Relaxed structures: P63/mmc Ti(10-10) on P42/m La2Pd2O5(110)

4 cells of Ti(10-10) on 1 of La2Pd2O5(110), with [1-210] along [001]; the film is strained by +1.8% and −4.2% in the plane and +1.9% along its normal. The learned potential PET-MAD placed the film on the substrate, for up to three pairs of terminations. DFT then relaxed up to 6 Å on each side of the interface, with the rest of the substrate held and the rest of the film rigid, and the same atoms of each slab alone.

The interface (La20O50Pd20Ti40), relaxed in r2SCAN+rVV10:
130
Lattice="5.6108 0 0 0 9.4439 0 0 0 50.4" pbc="T T F"
O 1.453 3.623 7.607
O 4.158 3.625 7.607
La 5.61 8.304 7.762
Pd 2.804 5.053 8.001
O 1.409 6.567 8.386
O 4.201 6.567 8.382
La 2.806 1.966 8.635
Pd 0 3.375 8.938
O 1.38 9.398 9.135
O 4.235 9.397 9.144
Pd 5.609 6.077 9.786
La 2.805 7.661 10.097
O 1.378 2.851 10.389
O 4.235 2.854 10.388
Pd 2.804 4.278 10.767
La 0.001 0.751 11.058
O 1.435 5.715 11.206
O 4.174 5.717 11.205
O 1.434 8.496 12.176
O 4.178 8.498 12.178
La -0.001 3.983 12.324
Pd 2.805 0.453 12.704
O 1.36 1.863 13.088
O 4.251 1.863 13.088
La 2.805 6.471 13.313
Pd 0 8.094 13.601
O 1.403 4.722 14.054
O 4.208 4.722 14.054
Pd 0 1.349 14.507
La 2.805 2.973 14.794
O 1.36 7.581 15.02
O 4.251 7.581 15.02
Pd 2.805 8.991 15.403
La 0 5.462 15.802
O 1.445 0.966 15.916
O 4.165 0.966 15.916
O 1.445 3.756 16.913
O 4.165 3.756 16.913
La 0 8.704 17.027
Pd 2.805 5.175 17.426
O 1.36 6.585 17.809
O 4.251 6.585 17.809
La 2.805 1.748 18.035
Pd 0 3.372 18.322
O 1.403 0 18.776
O 4.208 0 18.776
Pd 0 6.072 19.229
La 2.805 7.695 19.516
O 1.36 2.859 19.742
O 4.251 2.859 19.742
Pd 2.805 4.269 20.125
La 0 0.74 20.524
O 1.445 5.688 20.638
O 4.165 5.688 20.638
O 1.445 8.478 21.635
O 4.165 8.478 21.635
La 0 3.982 21.749
Pd 2.805 0.453 22.148
O 1.36 1.863 22.532
O 4.251 1.863 22.532
La 2.805 6.471 22.757
Pd 0 8.094 23.044
O 1.403 4.722 23.497
O 4.208 4.722 23.497
Pd 0 1.349 23.951
La 2.805 2.973 24.238
O 1.36 7.581 24.464
O 4.251 7.581 24.464
Pd 2.805 8.991 24.847
O 1.434 0.945 25.376
O 4.177 0.946 25.376
La 0 5.365 25.351
O 1.485 3.69 26.368
O 4.124 3.69 26.367
La 5.61 8.548 26.456
Pd 2.805 5.15 26.895
O 1.396 6.587 27.234
O 4.213 6.587 27.233
La 2.804 1.796 27.266
Pd 5.61 3.492 28.053
O 1.427 0.056 28.232
O 4.182 0.056 28.231
La 2.804 7.619 28.778
La 5.609 1.136 29.597
Pd 1.448 4.914 29.738
Pd 4.157 4.912 29.737
O 1.436 7.616 31.131
O 4.168 7.616 31.131
O 1.367 2.336 31.292
O 4.237 2.336 31.291
Ti 2.802 3.638 31.435
Ti 5.607 3.778 31.547
Ti 5.607 8.395 32.122
Ti 2.802 8.451 32.213
Ti 1.429 6.018 32.358
Ti 4.175 6.018 32.358
Ti 1.39 1.36 32.914
Ti 4.213 1.36 32.914
Ti 1.412 4.019 34.253
Ti 4.19 4.019 34.253
Ti 1.378 8.787 34.608
Ti 4.225 8.787 34.609
Ti 2.801 6.366 35.164
Ti 5.606 6.361 35.17
Ti 2.801 1.74 35.387
Ti 5.606 1.762 35.391
Ti 2.801 4.021 36.928
Ti 5.607 4.021 36.928
Ti 2.801 8.743 36.928
Ti 5.607 8.743 36.928
Ti 1.397 1.661 37.907
Ti 4.203 1.661 37.907
Ti 1.397 6.382 37.907
Ti 4.203 6.382 37.907
Ti 1.399 4.022 39.494
Ti 4.204 4.022 39.494
Ti 1.399 8.744 39.494
Ti 4.204 8.744 39.494
Ti 2.796 1.664 40.49
Ti 5.601 1.664 40.49
Ti 2.796 6.386 40.49
Ti 5.601 6.386 40.49
Ti 2.799 4.019 41.975
Ti 5.605 4.019 41.975
Ti 2.799 8.741 41.975
Ti 5.605 8.741 41.975
Ti 1.392 1.662 42.921
Ti 4.197 1.662 42.921
Ti 1.392 6.384 42.921
Ti 4.197 6.384 42.921

The strained slab of P63/mmc Ti(10-10) alone (Ti40), relaxed in r2SCAN+rVV10:
40
Lattice="5.6108 0 0 0 9.4439 0 0 0 25.6" pbc="T T F"
Ti 2.807 4.15 7.25
Ti 0.003 8.874 7.25
Ti 0.005 4.12 7.251
Ti 2.809 8.839 7.251
Ti 1.409 1.773 8.222
Ti 4.208 1.772 8.223
Ti 1.403 6.496 8.222
Ti 4.215 6.497 8.222
Ti 1.406 4.135 9.654
Ti 4.211 4.135 9.652
Ti 1.406 8.857 9.655
Ti 4.211 8.857 9.656
Ti 0.003 1.774 10.731
Ti 2.808 1.775 10.735
Ti 0.003 6.496 10.735
Ti 2.808 6.495 10.73
Ti 0.004 4.133 12.314
Ti 2.809 4.133 12.314
Ti 0.004 8.855 12.314
Ti 2.809 8.855 12.314
Ti 1.405 1.773 13.294
Ti 4.211 1.773 13.294
Ti 1.405 6.495 13.294
Ti 4.211 6.495 13.294
Ti 1.407 4.134 14.88
Ti 4.212 4.134 14.88
Ti 1.407 8.856 14.88
Ti 4.212 8.856 14.88
Ti 2.804 1.776 15.876
Ti 5.609 1.776 15.876
Ti 2.804 6.498 15.876
Ti 5.609 6.498 15.876
Ti 0.002 4.131 17.361
Ti 2.807 4.131 17.361
Ti 0.002 8.854 17.361
Ti 2.807 8.854 17.361
Ti 1.4 1.775 18.308
Ti 4.205 1.775 18.308
Ti 1.4 6.497 18.308
Ti 4.205 6.497 18.308
